Relaxed structures: amorphous SiO2/HfO2 with an oxide layer of 75% Ta and 25% W

Each slab has the added oxide between SiO2 below and HfO2 above. Learned potentials melted, quenched and relaxed it. DFT then relaxed only its middle, for up to 12 steps.

A slab (Hf24O117Si24Ta6W2), relaxed in r2SCAN:
173
Lattice="10.5 0 0 0 10.5 0 0 0 30" pbc="T T F"
O 1.223 1.496 5.306
O 0.797 4.043 5.299
O 8.543 4.627 5.275
O 10.306 6.548 5.297
O 5.775 4.204 5.536
O 3.434 2.932 5.591
O 0.224 9.252 5.635
Si 10.056 5 5.78
Si 1.808 2.898 5.915
Si 1.114 0.074 6.088
Si 7.151 4.893 6.099
O 6.842 6.506 6.131
O 2.092 7.518 6.127
O 2.669 10.062 6.141
Si 0.482 7.724 6.179
O 4.549 8.046 6.437
Si 4.738 3.371 6.493
Si 3.081 8.616 6.775
Si 5.918 7.465 7.068
O 5.706 2.26 7.264
O 10.038 4.964 7.411
O 0.391 0.531 7.456
O 7.397 4.171 7.546
O 8.363 1.619 7.641
O 1.788 3.089 7.553
O 6.677 8.809 7.55
O 4.088 4.281 7.69
O 0.072 7.45 7.755
Si 7.131 2.637 8.03
Si 9.507 0.617 8.263
O 2.691 8.867 8.34
Si 2.647 4.184 8.425
O 1.87 5.605 8.415
Si 0.286 5.98 8.435
O 5.611 6.534 8.361
O 8.942 9.605 8.368
Si 7.537 9.067 8.896
O 7.41 2.681 9.598
O 7.507 7.592 9.695
O 9.927 1.033 9.764
Si 6.249 6.495 9.818
O 6.961 10.297 9.826
O 10.115 5.694 9.905
Si 2.939 9.526 9.859
O 2.817 3.819 9.955
O 4.521 9.872 9.981
O 6.239 4.871 10.159
O 2.337 0.536 10.254
O 5.275 1.991 10.505
Si 5.65 0.346 10.622
Si 6.326 3.284 10.603
O 5.28 7.096 10.944
O 2.375 8.524 11.027
O 9.83 3.205 11.067
Si 9.901 1.601 11.248
Si 10.11 4.779 11.265
Si 2.615 4.213 11.51
Si 2.329 1.225 11.744
O 1.151 4.874 11.805
O 3.818 5.147 12.015
O 0.746 1.213 12.147
O 2.748 2.737 12.131
O 6.923 3.38 12.075
O 5.816 0.156 12.226
O 8.852 0.877 12.237
O 8.881 5.243 12.278
Si 4.828 6.403 12.34
O 3.309 0.351 12.709
Si 7.46 4.68 12.889
O 6.244 5.779 12.959
Ta 2.121 8.256 12.984
O 0.323 9.155 12.98
O 4.021 7.572 13.085
Si 4.799 0.604 13.416
O 1.71 6.653 13.823
Ta 9.662 10.486 13.798
O 4.968 2.12 13.935
O 7.508 3.979 14.363
O 8.039 9.823 14.351
O 2.493 9.31 14.489
O 5.057 10.119 14.714
O 9.631 1.783 14.777
O 4.223 5.046 14.929
Hf 5.501 3.618 15.115
O 10.439 9.753 15.492
Hf 2.538 6.007 15.584
Ta 8.602 2.883 15.911
O 7.196 6.907 15.883
O 7.114 1.635 15.957
Hf 6.921 10.168 16.015
O 9.196 4.811 16.117
O 3.624 7.593 16.149
Ta 3.501 9.479 16.061
O 3.02 0.974 16.172
O 2.129 4.046 16.349
O 0.901 7.087 16.368
O 6.831 4.189 16.797
O 4.666 3.053 16.857
Ta 0.002 8.61 16.925
W 8.001 5.899 17.004
Ta 2.761 2.517 17.203
O 8.379 9.419 17.151
O 5.223 9.622 17.152
O 1.938 9.289 17.293
O 9.308 2.584 17.572
O 9.215 7.07 17.714
O 1.128 1.95 18.07
Hf 5.332 4.216 18.458
O 3.912 5.619 18.607
O 6.96 5.74 18.638
O 10.436 9.469 18.738
O 3.419 0.355 18.925
O 6.94 0.397 18.898
O 3.522 2.972 19.015
O 10.487 4.694 19.071
W 10.473 2.92 19.241
Hf 5.198 9.777 19.217
Hf 8.448 9.379 19.333
Hf 1.934 9.382 19.364
O 6.604 8.375 19.682
O 1.432 7.48 19.753
O 3.782 8.41 19.814
O 6.126 3.139 19.872
O 8.988 2.506 20.148
Hf 3.363 6.455 20.298
O 8.967 7.71 20.348
Hf 3.16 1.618 20.509
Hf 7.147 1.602 20.52
O 1.267 2.67 20.464
Hf 10.463 6.27 20.504
Hf 7.13 6.575 20.523
O 8.518 0.026 20.933
O 1.856 0.106 20.935
O 5.167 0.539 20.882
O 5.253 5.747 20.915
O 8.665 5.332 21.006
O 1.771 5.387 21.024
O 3.463 1.41 22.606
O 6.968 1.41 22.606
O 10.457 1.413 22.611
O 3.473 6.664 22.611
O 6.967 6.663 22.615
O 10.466 6.665 22.62
O 3.467 4.136 22.797
O 6.966 4.135 22.805
O 10.464 4.139 22.809
O 3.463 9.384 22.805
O 6.967 9.382 22.807
O 10.462 9.385 22.812
Hf 1.713 0.002 23.094
Hf 8.713 0.002 23.095
Hf 1.717 5.255 23.095
Hf 5.217 5.254 23.093
Hf 8.714 5.255 23.101
Hf 5.215 10.498 23.088
Hf 3.465 2.667 24.187
Hf 6.964 2.662 24.192
Hf 10.463 2.667 24.195
Hf 3.466 7.916 24.198
Hf 6.965 7.915 24.201
Hf 10.464 7.918 24.205
O 1.713 1.375 24.562
O 5.216 1.371 24.557
O 8.711 1.372 24.568
O 1.718 3.815 24.617
O 5.212 3.812 24.618
O 8.712 3.814 24.625
O 1.723 6.623 24.57
O 5.216 6.62 24.571
O 8.714 6.622 24.577
O 1.714 9.066 24.625
O 5.214 9.064 24.621
O 8.712 9.066 24.629

A slab (Hf24O117Si24Ta6W2), relaxed in r2SCAN:
173
Lattice="10.5 0 0 0 10.5 0 0 0 30" pbc="T T F"
O 4.267 8.167 5.232
O 5.078 5.465 5.286
O 4.216 2.88 5.361
O 3.462 0.288 5.475
O 9.48 2.924 5.672
O 6.843 3.628 5.725
O 1.594 2.156 5.755
Si 5.203 6.975 5.911
O 1.657 8.867 5.871
Si 3.172 1.799 6.032
Si 5.261 3.991 5.986
O 6.788 7.422 6.014
Si 3.259 9.254 5.982
O 10.28 0.239 6.108
O 8.656 5.58 6.195
O 9.494 8.159 6.244
Si 0.085 1.847 6.304
Si 8.335 3.964 6.299
Si 0.212 9.227 6.595
Si 8.275 7.118 6.676
O 4.516 6.729 7.351
O 3.427 1.845 7.642
O 4.916 3.97 7.598
O 3.715 9.208 7.553
O 0.013 2.103 7.905
O 8.313 3.641 7.88
O 0.502 9.185 8.213
O 8.092 7.309 8.296
Si 3.869 7.798 8.351
Si 4.4 2.756 8.571
Si 9.313 2.744 8.773
O 2.362 7.375 8.779
O 5.733 1.923 8.966
Si 1.05 8.146 9.335
O 3.199 3.417 9.517
O 4.805 7.823 9.635
O 0.129 3.629 9.663
O 10.353 7.09 9.667
O 8.319 1.918 9.753
Si 8.728 7.012 9.75
Si 6.75 2.08 10.236
Si 1.719 3.767 10.24
O 8.203 5.607 10.388
O 1.457 9.027 10.637
O 6.465 3.626 10.656
O 8.194 8.212 10.712
O 1.991 5.228 10.943
Si 4.894 7.493 11.206
Si 6.989 5.022 11.315
O 6.416 0.935 11.351
O 5.865 6.193 11.433
O 0.31 0.764 11.547
O 1.805 2.79 11.512
O 3.445 7.179 11.841
O 5.414 8.891 11.799
Si 0.84 9.791 11.911
Si 0.603 2.147 12.335
Si 2.388 6.03 12.294
Si 8.588 8.478 12.26
O 10.061 9.029 12.436
Si 6.169 10.181 12.391
O 9.775 3.002 12.57
O 7.413 4.488 12.791
O 0.99 6.695 12.811
O 7.598 9.58 12.878
O 8.745 7.029 12.993
O 1.83 9.918 13.203
O 3.131 5.293 13.56
O 5.312 0.139 13.677
Si 10.163 6.634 13.738
O 1.303 1.903 13.783
Ta 8.642 3.735 13.992
O 9.962 5.111 14.262
Si 1.738 0.501 14.413
O 8.416 2.039 14.81
O 10.246 7.745 14.95
O 3.143 0.463 15.258
O 7.746 4.506 15.542
Ta 3.341 5.111 15.506
Ta 5.085 10.14 15.536
O 1.815 6.518 15.57
O 6.013 8.546 15.614
O 0.762 0.3 15.704
O 4.943 4.051 15.829
O 1.966 3.956 15.899
O 6.402 0.636 16.198
W 0.522 7.245 16.59
Hf 8.325 1.224 16.707
O 9.984 2.64 16.764
O 1.537 8.727 16.84
Ta 6.544 4.328 16.949
O 9.126 6.834 16.968
O 3.72 6.011 17.085
Hf 7.308 7.916 17.105
Ta 2.055 0.071 17.151
O 6.37 6.186 17.209
O 8.667 9.594 17.168
O 3.943 9.85 17.189
O 0.526 5.477 17.32
W 0.869 3.531 17.383
O 1.983 2.073 17.463
O 7.225 2.605 17.477
O 0.574 0.057 18.497
O 0.363 7.652 18.586
O 6.001 8.4 18.601
O 5.281 4.078 18.709
O 7.901 4.736 18.659
O 2.657 4.125 18.924
O 8.5 0.702 18.986
O 0.022 3.892 19.003
Hf 9.496 5.931 19.041
O 2.977 0.597 19.05
O 5.505 0.785 19.057
Hf 4.054 5.828 19.069
O 3.231 7.742 19.121
O 8.364 7.797 19.098
Ta 9.434 9.536 19.134
Hf 4.396 9.506 19.337
Hf 4.261 2.387 19.363
O 5.692 6.1 20.291
Hf 6.941 4.25 20.397
Hf 1.66 7.654 20.431
Hf 1.495 0.597 20.515
Hf 7.015 0.912 20.47
O 0.442 5.952 20.51
Hf 6.837 7.791 20.487
Hf 1.427 4.043 20.566
O 0.314 9.338 20.598
O 5.679 2.59 20.736
O 0.542 2.252 20.767
O 8.264 9.555 20.829
O 3.032 2.47 20.927
O 8.13 2.579 20.918
O 2.95 5.891 20.861
O 8.269 5.924 20.887
O 5.686 9.43 20.887
O 2.912 9.445 20.95
O 1.851 0.718 22.574
O 7.101 0.715 22.575
O 1.851 4.216 22.576
O 7.099 4.217 22.576
O 1.851 7.717 22.573
O 7.101 7.713 22.573
O 4.379 0.717 22.775
O 9.631 0.714 22.774
O 4.379 4.22 22.774
O 9.629 4.211 22.775
O 4.38 7.718 22.772
O 9.63 7.714 22.772
Hf 3.269 2.468 23.059
Hf 8.518 2.463 23.06
Hf 3.268 5.969 23.059
Hf 8.519 5.964 23.059
Hf 3.268 9.466 23.059
Hf 8.519 9.465 23.059
Hf 0.607 0.712 24.162
Hf 5.854 0.715 24.161
Hf 0.605 4.212 24.162
Hf 5.854 4.217 24.162
Hf 0.604 7.713 24.16
Hf 5.856 7.715 24.16
O 1.902 2.464 24.532
O 7.149 2.465 24.531
O 1.903 5.967 24.533
O 7.153 5.968 24.533
O 1.902 9.465 24.532
O 7.151 9.468 24.53
O 4.708 2.469 24.587
O 9.961 2.462 24.587
O 4.711 5.969 24.586
O 9.962 5.963 24.584
O 4.71 9.465 24.586
O 9.961 9.463 24.586

A slab (Hf24O117Si24Ta6W2), relaxed in r2SCAN:
173
Lattice="10.5 0 0 0 10.5 0 0 0 30" pbc="T T F"
O 6.141 0.869 5.22
O 4.824 8.987 5.341
O 6.362 3.542 5.447
O 5.346 5.989 5.398
O 8.602 1.873 5.507
O 3.577 0.885 5.84
Si 7.016 2.098 5.847
Si 4.957 0.007 5.948
O 0.947 1.643 5.981
O 10.083 3.88 5.97
O 9.335 6.486 6.031
Si 5.143 7.518 6.008
O 1.465 5.712 6.074
Si 9.977 2.309 6.316
Si 5.979 4.816 6.377
Si 10.425 5.354 6.526
O 6.708 7.78 6.488
O 1.809 9.721 6.633
Si 2.174 0.802 6.661
Si 7.979 6.825 6.906
O 3.753 7.246 6.871
O 7.331 5.355 7.096
Si 2.366 6.455 7.225
O 6.782 2.084 7.46
O 5.356 10.391 7.546
O 5.014 4.557 7.657
O 1.222 7.476 7.77
O 9.706 1.882 7.862
Si 1.21 9.049 7.98
O 10.347 5.186 8.142
O 8.545 7.534 8.226
Si 6.513 0.741 8.317
O 2.41 1.189 8.257
O 10.334 9.829 8.256
O 7.905 10.429 8.335
O 2.702 5.34 8.352
Si 9.359 0.531 8.697
Si 4.13 4.897 8.973
O 2.063 9.416 9.341
Si 2.426 0.464 9.716
Si 10.182 5.102 9.725
O 6.158 1.111 9.801
Si 8.394 7.4 9.801
O 3.97 3.592 10.003
O 4.575 6.115 9.968
O 9.42 1.051 10.245
O 10.309 3.568 10.189
O 8.783 5.852 10.185
O 6.899 7.848 10.239
O 0.842 6.029 10.373
O 3.8 0.37 10.554
O 1.411 1.356 10.607
O 9.387 8.46 10.561
Si 10.496 2.109 10.893
Si 5.292 0.689 11.074
Si 4.264 3.327 11.617
Si 4.337 6.231 11.594
Si 6.493 8.344 11.734
O 5.985 9.898 11.789
O 5.293 2.086 11.905
Si 1.195 6.361 11.903
O 2.79 6.636 11.966
O 4.777 4.766 12.147
O 5.288 7.387 12.21
Si 9.438 8.471 12.187
O 10.347 2.429 12.476
O 2.992 2.86 12.529
O 0.203 7.501 12.534
O 7.871 8.113 12.618
O 0.806 5.014 12.715
O 9.694 9.867 12.985
Ta 0.174 3.735 13.902
O 2.787 0.523 14.012
Si 2.942 2.136 14.004
O 8.844 3.653 14.406
O 4.161 5.881 14.409
O 1.53 2.715 14.646
O 3.67 8.591 14.848
Ta 9.369 10.255 14.832
O 4.201 2.59 14.932
O 8.337 1.205 15.151
O 0.563 5.165 15.336
O 1.047 8.081 15.425
O 0.493 0.109 15.643
O 8.662 8.733 15.567
Ta 2.311 9.879 15.571
W 4.114 7.02 15.658
W 7.865 3.14 15.993
O 7.218 4.728 16.21
O 5.788 7.077 16.288
Ta 0.776 6.596 16.473
O 3.075 0.905 16.558
O 6.298 2.281 16.62
O 2.816 6.319 16.762
Ta 4.272 2.355 16.861
Hf 7.635 7.755 17.041
O 9.224 3.168 17.106
O 2.946 3.63 17.095
O 9.516 6.479 17.191
O 2.605 9.127 17.244
O 6.555 9.376 17.265
O 4.548 1.07 18.615
O 4.807 3.548 18.614
O 1.128 6.194 18.555
O 7.383 6.471 18.677
O 8.553 8.716 18.683
O 0.907 3.739 18.791
Hf 2.773 4.8 18.768
O 0.78 0.839 18.946
Hf 9.705 4.751 18.875
O 0.725 8.897 18.915
O 8.099 0.76 19.016
O 7.848 3.868 19
O 4.429 6.118 18.964
O 4.412 9.067 19.047
Hf 2.586 10.003 19.048
Hf 6.128 10.181 18.974
Hf 6.144 4.923 19.318
Ta 9.742 10.099 19.455
Hf 0.998 2.341 20.313
Hf 4.51 2.267 20.349
O 2.813 3.448 20.326
Hf 0.962 7.404 20.331
Hf 7.918 2.328 20.394
Hf 7.958 7.545 20.363
Hf 4.413 7.567 20.373
O 6.357 8.726 20.419
O 9.71 3.387 20.51
O 9.669 6.148 20.522
O 2.587 8.652 20.57
O 2.754 0.927 20.727
O 6.162 0.944 20.774
O 6.15 3.477 20.784
O 2.601 6.15 20.777
O 9.72 0.917 20.904
O 6.211 6.217 20.899
O 9.673 8.791 20.876
O 0.941 2.058 22.483
O 4.434 2.061 22.481
O 7.942 2.058 22.48
O 0.94 7.308 22.478
O 4.434 7.31 22.478
O 7.942 7.308 22.476
O 0.945 4.78 22.674
O 4.442 4.784 22.673
O 7.944 4.782 22.668
O 0.944 10.032 22.673
O 4.442 10.035 22.672
O 7.944 10.033 22.674
Hf 9.694 0.65 22.966
Hf 2.692 0.652 22.966
Hf 6.194 0.65 22.964
Hf 2.692 5.901 22.965
Hf 6.194 5.9 22.959
Hf 9.695 5.899 22.961
Hf 0.944 3.315 24.067
Hf 4.442 3.317 24.065
Hf 7.945 3.316 24.061
Hf 0.943 8.563 24.063
Hf 4.442 8.567 24.062
Hf 7.943 8.562 24.061
O 2.692 2.025 24.438
O 6.192 2.026 24.432
O 9.693 2.022 24.436
O 2.69 7.274 24.434
O 6.193 7.274 24.427
O 9.692 7.271 24.431
O 2.695 4.467 24.494
O 6.196 4.466 24.488
O 9.692 4.465 24.49
O 2.694 9.716 24.492
O 6.193 9.714 24.491
O 9.694 9.713 24.493

A slab (Hf24O117Si24Ta6W2), relaxed in r2SCAN:
173
Lattice="10.5 0 0 0 10.5 0 0 0 30" pbc="T T F"
O 1.266 4.502 5.328
O 0.423 7.21 5.437
O 9.204 5.132 5.505
O 2.024 1.841 5.654
O 6.231 4.824 5.693
O 1.295 9.807 5.721
O 7.524 7.031 5.762
O 6.347 9.361 5.843
Si 0.225 5.643 5.893
O 9.134 9.117 5.876
O 3.734 3.728 6.037
Si 7.704 5.474 6.1
Si 2.143 3.384 6.157
Si 0.193 8.676 6.162
O 3.873 10.435 6.245
Si 7.675 8.526 6.323
Si 2.305 0.413 6.387
Si 4.957 4.532 6.722
Si 5.14 9.681 6.918
O 4.251 5.845 7.36
O 0.579 5.734 7.487
O 7.866 5.01 7.648
O 1.551 3.405 7.699
O 4.654 8.32 7.658
O 0.396 8.59 7.753
O 5.615 3.677 7.939
O 7.579 8.41 7.949
O 2.048 0.667 7.971
O 5.914 10.472 8.12
O 7.849 2.363 8.388
Si 4.088 7.032 8.447
Si 7.139 3.821 8.468
Si 1.022 4.642 8.611
O 2.556 7.418 8.798
Si 7.001 9.549 8.943
Si 1.189 8.236 9.101
O 10.194 4.208 9.377
O 8.171 0.143 9.469
Si 2.131 0.394 9.543
O 2.174 4.757 9.744
O 5.017 6.541 9.658
Si 7.947 1.7 9.929
O 6.891 4.482 9.941
O 0.26 7.184 9.923
O 1.359 9.543 9.971
O 3.657 0.117 10.079
O 1.345 1.517 10.412
O 6.553 8.955 10.387
Si 5.634 5.313 10.559
O 8.958 2.651 10.841
O 4.461 4.234 10.802
O 6.632 1.803 10.916
Si 9.617 4.151 10.875
Si 2.907 4.346 11.141
O 8.915 5.632 11.057
Si 9.779 7.012 11.194
O 8.914 8.345 11.345
Si 3.865 10.129 11.637
Si 7.524 9.034 11.732
O 5.953 6.029 11.945
O 3.933 8.504 11.85
Si 1.764 1.623 11.986
O 2.622 2.982 11.999
O 0.22 4.219 12.084
O 2.478 5.551 12.146
O 7.756 0.025 12.329
O 5.159 0.235 12.332
O 2.602 0.299 12.396
Si 6.515 1.101 12.401
O 0.198 6.854 12.518
Si 0.996 5.487 12.827
O 6.785 8.227 12.904
Ta 5.071 7.442 12.961
O 0.577 1.544 13.107
O 6.46 1.941 13.789
O 4.415 5.926 14.04
O 1.115 5.333 14.396
O 4.862 8.404 14.557
W 0.493 1.375 14.962
O 9.456 0.473 15.154
O 2.086 0.556 15.236
O 0.45 3.09 15.315
O 5.985 0.013 15.6
O 5.784 3.814 15.593
W 6.016 1.819 15.737
Ta 4.938 5.474 15.744
O 6.398 6.711 15.869
Ta 1.328 4.855 16.237
O 3.175 4.711 16.33
Ta 5.687 8.556 16.296
O 0.641 9.03 16.436
O 7.622 8.835 16.514
O 3.932 9.524 16.715
O 4.555 1.866 16.785
O 7.412 1.938 16.823
O 4.258 7.029 16.899
Hf 9.293 9.742 16.884
O 0.729 6.412 16.955
Ta 2.181 9.962 16.991
O 0.547 1.024 17.147
O 0.659 3.76 17.623
O 5.889 8.415 18.447
O 8.856 0.277 18.528
O 9.437 8.345 18.54
O 2.214 8.516 18.495
O 2.523 0.554 18.604
O 5.924 3.155 18.739
O 5.92 5.916 18.749
O 5.901 0.599 18.818
Ta 0.785 2.197 18.773
O 2.554 2.992 18.831
O 9.27 5.831 18.787
O 2.442 5.934 18.88
Hf 0.601 7.047 18.919
Hf 4.135 7.121 18.921
Hf 7.567 1.918 19.041
Hf 4.307 1.952 19.005
O 9.419 2.761 18.963
Hf 7.633 7.104 19.004
Hf 5.86 9.746 20.225
Hf 2.328 9.769 20.244
Hf 9.361 9.755 20.226
Hf 9.418 4.449 20.265
Hf 2.481 4.514 20.294
Hf 5.917 4.546 20.265
O 4.086 8.652 20.311
O 0.583 0.719 20.376
O 0.613 8.635 20.449
O 7.616 8.606 20.376
O 0.731 3.409 20.451
O 4.217 3.396 20.543
O 7.641 3.424 20.52
O 4.099 0.674 20.681
O 7.66 0.666 20.727
O 0.594 5.916 20.665
O 4.198 5.937 20.697
O 7.612 5.972 20.703
O 2.385 4.81 22.349
O 9.385 4.805 22.349
O 2.38 10.056 22.348
O 5.889 4.802 22.352
O 5.887 10.053 22.354
O 9.377 10.056 22.352
O 2.384 7.332 22.534
O 5.883 7.326 22.542
O 9.381 7.33 22.538
O 2.386 2.08 22.55
O 5.886 2.077 22.557
O 9.384 2.081 22.553
Hf 0.633 0.966 22.838
Hf 4.133 0.966 22.844
Hf 7.634 0.963 22.845
Hf 0.632 6.215 22.827
Hf 4.131 6.213 22.832
Hf 7.633 6.211 22.832
Hf 5.887 3.548 23.939
Hf 2.386 3.552 23.934
Hf 9.387 3.551 23.937
Hf 2.382 8.796 23.928
Hf 5.884 8.794 23.932
Hf 9.382 8.795 23.931
O 0.635 4.841 24.3
O 4.133 4.839 24.304
O 7.637 4.839 24.307
O 0.628 10.085 24.303
O 4.128 10.084 24.306
O 7.631 10.083 24.312
O 0.637 2.4 24.366
O 4.135 2.4 24.371
O 7.637 2.398 24.373
O 0.633 7.645 24.354
O 4.13 7.644 24.358
O 7.632 7.642 24.359

A slab (Hf24O117Si24Ta6W2), relaxed in r2SCAN:
173
Lattice="10.5 0 0 0 10.5 0 0 0 30" pbc="T T F"
O 4.432 2.27 5.166
O 1.666 3.479 5.283
O 6.175 0.134 5.451
O 9.395 3.806 5.51
O 7.003 2.709 5.584
O 8.606 9.774 5.835
Si 5.783 1.675 5.893
Si 3.135 2.977 5.899
O 7.207 5.324 6.126
O 6.801 7.912 6.108
Si 0.353 3.848 6.234
Si 7.929 3.869 6.237
O 0.163 8.031 6.158
Si 7.053 9.508 6.277
O 0.58 0.2 6.391
O 3.737 4.37 6.464
O 2.503 6.864 6.611
Si 10.016 9.482 6.574
O 2.725 1.775 6.904
O 0.433 5.36 6.851
Si 6.63 6.561 7.013
Si 0.928 6.899 7.064
Si 3.577 5.791 7.21
O 5.041 6.431 7.301
Si 1.262 1.297 7.394
O 0.365 2.667 7.381
O 5.627 1.62 7.527
O 8.175 3.65 7.823
O 6.676 9.743 7.85
O 9.646 9.429 8.142
O 7.392 6.573 8.457
Si 6.426 0.661 8.585
O 2.892 5.455 8.641
O 0.65 7.372 8.619
O 1.536 0.612 8.823
O 7.923 1.244 8.848
Si 8.313 2.773 9.164
Si 10.166 8.471 9.343
O 9.241 5.295 9.735
O 5.1 4.783 9.82
Si 8.125 6.422 9.854
O 9.733 2.859 9.961
Si 3.774 5.697 10.016
O 5.838 0.315 10.053
O 7.187 3.319 10.195
O 4.111 7.28 10.215
O 8.926 7.793 10.169
O 2.997 9.664 10.224
Si 1.601 10.46 10.273
O 0.408 9.372 10.445
Si 9.925 4.266 10.769
Si 6.283 4.458 10.862
O 0.873 4.88 11.02
O 7.068 5.915 10.999
Si 3.633 8.522 11.153
O 1.509 1.078 11.409
O 3.275 5.184 11.453
Si 6.048 10.282 11.576
O 4.869 9.238 11.913
O 7.38 9.329 11.932
O 9.21 4.188 12.206
O 2.516 8.046 12.199
O 5.84 3.837 12.3
Si 1.928 4.825 12.251
O 6.091 1.1 12.509
O 1.893 3.319 12.777
Si 1.647 1.706 12.891
Si 6.147 2.533 13.262
O 8.447 6.401 13.323
W 7.806 8.093 13.31
O 1.73 5.924 13.436
O 2.911 1.095 13.658
Si 2.194 7.491 13.691
O 0.283 1.46 13.757
O 7.649 2.792 13.826
Ta 8.593 4.411 14.016
O 6.302 7.945 14.131
O 0.925 8.319 14.306
O 8.964 8.899 14.336
O 5.159 2.542 14.537
O 3.463 7.737 14.623
O 10.06 3.884 14.961
Ta 3.804 1.522 15.395
O 4.317 10.248 15.409
O 2.193 2.807 15.546
O 7.481 4.953 15.466
Ta 0.494 2.243 15.579
W 0.095 9.309 15.714
O 1.231 0.178 15.91
Ta 4.83 8.415 15.877
O 5.102 6.414 16.169
O 6.552 9.257 16.296
O 9.18 10.295 16.314
Ta 6.498 5.563 16.99
O 0.299 8.21 17.032
O 3.891 1.932 17.202
O 7.019 1.489 17.325
O 10.425 2.24 17.287
O 7.455 6.992 17.487
O 4.01 8.427 17.479
Ta 7.587 10.283 17.543
O 6.181 4.259 18.345
O 6.301 9.635 18.848
O 8.845 9.024 18.874
O 1.821 3.605 19.036
O 8.77 1.036 19.058
O 1.824 1.077 19.11
O 8.959 3.65 19.094
O 1.885 6.396 19.07
Hf 3.45 2.3 19.189
Hf 7.234 2.513 19.249
O 5.428 6.721 19.192
O 1.863 8.887 19.171
Hf 3.508 7.675 19.326
O 5.383 1.639 19.431
Hf 0.148 2.458 19.364
O 9.002 6.502 19.357
Hf 0.192 7.712 19.419
Hf 7.286 7.714 19.512
O 3.875 3.968 20.374
Hf 1.938 5.023 20.573
Hf 5.466 5.175 20.613
O 3.913 9.211 20.556
Hf 1.919 10.29 20.632
Hf 5.526 10.496 20.635
Hf 8.943 4.989 20.667
Hf 8.894 10.296 20.681
O 7.075 3.931 20.786
O 0.193 3.91 20.891
O 0.082 9.124 20.863
O 0.13 1.173 21.043
O 7.218 9.123 21.034
O 3.555 1.178 21.056
O 7.267 1.235 21.079
O 0.304 6.445 21.087
O 3.636 6.428 21.072
O 7.181 6.429 21.116
O 1.937 0.043 22.75
O 5.438 0.047 22.749
O 5.434 5.295 22.748
O 8.944 0.042 22.75
O 1.935 5.293 22.75
O 8.944 5.294 22.75
O 1.936 2.571 22.946
O 5.433 2.574 22.942
O 8.934 2.571 22.948
O 1.932 7.821 22.949
O 5.432 7.822 22.946
O 8.93 7.82 22.948
Hf 0.185 1.458 23.233
Hf 3.684 1.459 23.233
Hf 7.182 1.461 23.234
Hf 0.182 6.708 23.236
Hf 3.682 6.71 23.235
Hf 7.181 6.71 23.236
Hf 1.936 4.044 24.335
Hf 5.433 4.045 24.333
Hf 8.937 4.045 24.334
Hf 1.933 9.295 24.335
Hf 5.433 9.296 24.334
Hf 8.934 9.294 24.335
O 0.185 0.088 24.707
O 3.683 0.09 24.706
O 7.185 0.089 24.704
O 0.186 5.339 24.71
O 3.683 5.34 24.707
O 7.184 5.339 24.705
O 0.185 2.898 24.757
O 3.685 2.899 24.759
O 7.181 2.9 24.759
O 0.181 8.148 24.76
O 7.179 8.148 24.762
O 3.684 8.15 24.76
